Relaxed surfaces of BaNa2O2 (P-3m1)

Miller indices refer to the conventional cell with roughly a = 3.9 Å, c = 6.3 Å. A slab's termination, or an adsorbate's site, needn't be the most stable one. Unless it was free, the lattice is the bulk crystal's, which may come from another functional.

A (0001) slab (2 Ba, 4 Na and 4 O atoms), relaxed in r2SCAN+rVV10:
10
Lattice="3.8942 0 0 -1.9471 3.3724 0 0 0 26.9077" pbc="T T F"
Na 0 2.248 7.892
O 1.947 1.124 8.726
Ba 0 0 10.292
O 0 2.248 11.861
Na 1.947 1.124 12.685
Na 0 2.248 14.222
O 1.947 1.124 15.047
Ba 0 0 16.616
O 0 2.248 18.182
Na 1.947 1.124 19.015

A (01-11) slab (5 Ba, 10 Na and 10 O atoms), relaxed in r2SCAN+rVV10:
25
Lattice="3.8942 0 0 -1.9471 7.1668 0 0 0 29.4193" pbc="T T F"
Na 1.947 3.998 7.985
O 0 5.24 8.586
Ba 1.947 7.156 8.737
O 1.947 1.893 9.102
Na 0 3.152 9.666
Na 0 5.588 10.873
O 1.947 6.857 11.397
Ba 1.947 1.594 11.737
O 0 3.511 12.017
Na 1.947 4.764 12.579
Na 0 0.01 13.842
O 1.947 1.243 14.469
Ba 0 3.174 14.71
O 1.947 5.105 14.951
Na 0 6.338 15.578
Na 1.947 1.584 16.84
O 0 2.837 17.402
Ba 1.947 4.753 17.682
O 0 6.658 18.023
Na 0 0.76 18.546
Na 0 3.196 19.753
O 1.947 4.455 20.317
Ba 0 6.358 20.682
O 0 1.108 20.834
Na 1.947 2.35 21.434

A (01-13) slab (6 Ba, 12 Na and 12 O atoms), relaxed in r2SCAN+rVV10:
30
Lattice="3.8942 0 0 -1.9471 11.931 0 0 0 26.4108" pbc="T T F"
Na 0 3.202 7.982
O 1.947 1.827 8.265
Ba 0 0.072 8.671
O 0 10.218 9.49
Na 1.947 8.998 9.576
Na 1.947 5.884 9.656
O 0 4.637 9.859
Ba 1.947 2.821 10.615
O 0 1.032 11.239
Na 0 11.595 11.319
O 1.947 7.491 11.437
Na 0 8.865 11.426
Ba 0 5.729 12.303
O 1.947 3.99 13.101
Na 0 2.575 13.201
Na 1.947 11.724 13.21
O 0 10.309 13.31
Ba 1.947 8.569 14.108
Na 1.947 5.434 14.985
O 0 6.808 14.973
Na 1.947 2.704 15.092
O 0 1.336 15.172
Ba 0 11.478 15.796
O 1.947 9.662 16.551
Na 0 5.3 16.835
Na 0 8.415 16.754
O 1.947 4.08 16.921
Ba 0 2.296 17.74
O 1.947 0.541 18.146
Na 1.947 11.097 18.429

A (01-12) slab (6 Ba, 12 Na and 12 O atoms), relaxed in r2SCAN+rVV10:
30
Lattice="3.8942 0 0 0 9.2457 0 0 0 28.0815" pbc="T T F"
Na 0 3.121 8.034
O 1.947 1.813 8.131
Ba 0 0.001 8.266
Na 0 6.168 8.578
O 1.947 7.394 8.748
O 0 4.393 10.104
Na 1.947 5.731 10.384
Ba 1.947 2.482 10.588
Na 1.947 8.458 10.793
O 0 0.56 10.908
O 1.947 6.801 12.54
Na 0 8.182 12.652
Ba 0 4.909 12.901
Na 0 1.632 13.086
O 1.947 3.038 13.306
O 0 0.018 14.776
Na 1.947 1.424 14.995
Ba 1.947 7.392 15.181
Na 1.947 4.119 15.429
O 0 5.5 15.542
O 1.947 2.496 17.174
Na 0 3.843 17.288
Ba 0 0.573 17.494
Na 0 6.57 17.698
O 1.947 7.908 17.977
O 0 4.907 19.334
Na 1.947 6.134 19.504
Ba 1.947 3.054 19.815
O 0 1.242 19.951
Na 1.947 9.181 20.047

A (0001) slab (3 Ba, 6 Na and 6 O atoms), relaxed in r2SCAN+rVV10 with the first 7 atoms held:
15
Lattice="3.8942 0 0 -1.9471 3.3724 0 0 0 33.2314" pbc="T T F"
Na 1.947 1.124 12.684
Na 0 2.248 14.224
O 1.947 1.124 15.049
Ba 0 0 16.616
O 0 2.248 18.183
Na 1.947 1.124 19.008
Na 0 2.248 20.547
Na 0 2.248 7.892
O 1.947 1.124 8.726
Ba 0 0 10.292
O 0 2.248 11.861
O 1.947 1.124 21.371
Ba 0 0 22.939
O 0 2.248 24.505
Na 1.947 1.124 25.339

A (01-11) slab (7 Ba, 14 Na and 14 O atoms), relaxed in r2SCAN+rVV10 with the first 11 atoms held:
35
Lattice="3.8942 0 0 -1.9471 7.1668 0 0 0 35.3707" pbc="T T F"
Ba 0 3.174 14.71
O 1.947 5.085 14.964
Na 0 6.343 15.568
Na 1.947 1.592 16.827
O 0 2.849 17.431
Ba 1.947 4.761 17.685
O 0 6.672 17.94
Na 0 0.763 18.544
Na 0 3.179 19.803
O 1.947 4.436 20.406
Ba 0 6.348 20.661
Na 1.947 3.998 7.986
O 0 5.243 8.585
Ba 1.947 7.156 8.735
O 1.947 1.893 9.097
Na 0 3.154 9.668
Na 0 5.587 10.878
O 1.947 6.851 11.405
Ba 1.947 1.591 11.738
O 0 3.511 12.02
Na 1.947 4.759 12.583
Na 0 0.004 13.846
O 1.947 1.245 14.456
O 0 1.11 20.915
Na 1.947 2.351 21.525
Na 1.947 4.763 22.787
O 0 6.011 23.351
Ba 0 0.764 23.633
O 1.947 2.671 23.965
Na 0 3.935 24.492
Na 0 6.368 25.702
O 0 0.462 26.274
Ba 1.947 2.365 26.636
O 0 4.279 26.785
Na 1.947 5.523 27.384
